Relaxed surfaces of PtRb4K4 (I4/m)

Miller indices refer to the conventional cell with roughly a = 16.5 Å, c = 4.5 Å. A slab's termination, or an adsorbate's site, needn't be the most stable one. Unless it was free, the lattice is the bulk crystal's, which may come from another functional.

A (100) slab (8 K, 2 Pt and 8 Rb atoms), relaxed in r2SCAN with the first 8 atoms held:
18
Lattice="4.3793 0 0 0 16.7425 0 0 0 29.2072" pbc="T T F"
Rb 0 10.595 11.823
K 2.19 2.468 12.093
Rb 0 6.966 12.641
K 0 15.067 12.886
K 2.19 10.047 16.321
Rb 2.19 1.406 16.566
K 0 5.903 17.114
Rb 2.19 14.519 17.384
K 0 1.426 8.205
Rb 0 9.728 8.219
K 2.19 14.135 8.828
Rb 0 6.039 9.06
Pt 2.19 8.313 10.341
Pt 0 0.058 18.866
Rb 2.19 2.333 20.147
K 0 10.979 20.379
K 2.19 6.945 21.002
Rb 2.19 15.386 20.989

A (410) slab (24 K, 6 Pt and 24 Rb atoms), relaxed in r2SCAN with the first 34 atoms held:
54
Lattice="4.3793 0 0 0 69.0312 0 0 0 29.8572" pbc="T T F"
K 0 42.679 11.689
K 2.19 26.201 11.841
Rb 0 64.756 11.756
Pt 0 36.546 11.883
K 2.19 46.891 11.925
Rb 0 8.336 12.011
Rb 0 12.054 12.097
K 0 30.413 12.077
K 2.19 16.285 13.72
Rb 2.19 34.643 13.699
Rb 2.19 38.362 13.786
Pt 2.19 10.152 13.913
K 0 68.838 13.871
K 0 20.497 13.956
Rb 2.19 50.973 14.041
K 2.19 4.018 14.107
Rb 2.19 54.691 14.128
Rb 0 8.249 15.729
Rb 0 11.968 15.816
K 0 58.922 15.75
K 2.19 42.443 15.901
Pt 0 52.789 15.944
K 2.19 63.134 15.986
Rb 0 24.578 16.071
K 0 46.655 16.137
Rb 0 28.297 16.158
K 2.19 32.528 17.78
Rb 2.19 50.886 17.76
Rb 2.19 54.605 17.847
K 0 16.049 17.932
Pt 2.19 26.394 17.974
K 0 36.74 18.016
Rb 2.19 67.215 18.102
K 2.19 20.261 18.168
Rb 0 64.712 8.047
Rb 0 60.917 8.063
K 2.19 68.919 9.693
Pt 2.19 62.834 9.798
Rb 2.19 34.664 10.038
K 0 52.202 9.965
K 2.19 56.698 10.034
K 0 3.993 10.101
Rb 2.19 38.448 10.103
Rb 0 61.002 11.745
Rb 2.19 1.938 18.112
K 0 6.242 19.823
Rb 0 24.493 19.754
Rb 0 28.276 19.819
K 2.19 58.948 19.756
K 2.19 10.738 19.892
Pt 0 0.106 20.059
K 0 63.052 20.164
Rb 2.19 2.023 21.794
Rb 2.19 67.259 21.81

A (130) slab (12 K, 3 Pt and 12 Rb atoms), relaxed in r2SCAN:
27
Lattice="4.3793 0 0 2.1896 26.4723 0 0 0 33.4013" pbc="T T F"
K 4.379 5.289 7.982
Rb 2.19 1.025 8.814
Rb 4.379 24.28 10.832
Pt 4.379 0.427 11.274
K 2.19 7.637 11.507
Rb 2.19 3.055 11.986
K 4.379 19.601 11.997
K 2.19 15.534 13.087
Rb 4.379 26.355 13.856
Rb 4.379 11.201 14.2
K 2.19 22.159 15.151
Rb 4.379 7.958 16.08
K 4.379 17.94 16.487
Pt 2.19 10.589 16.701
K 4.379 3.238 16.914
Rb 4.379 13.22 17.321
K 4.379 25.491 18.25
Rb 4.379 9.976 19.202
Rb 2.19 21.295 19.545
K 2.19 5.643 20.315
K 4.379 1.577 21.404
Rb 2.19 18.122 21.416
K 2.19 13.541 21.895
Pt 4.379 20.751 22.128
Rb 2.19 23.37 22.57
Rb 2.19 20.152 24.588
K 4.379 15.888 25.419
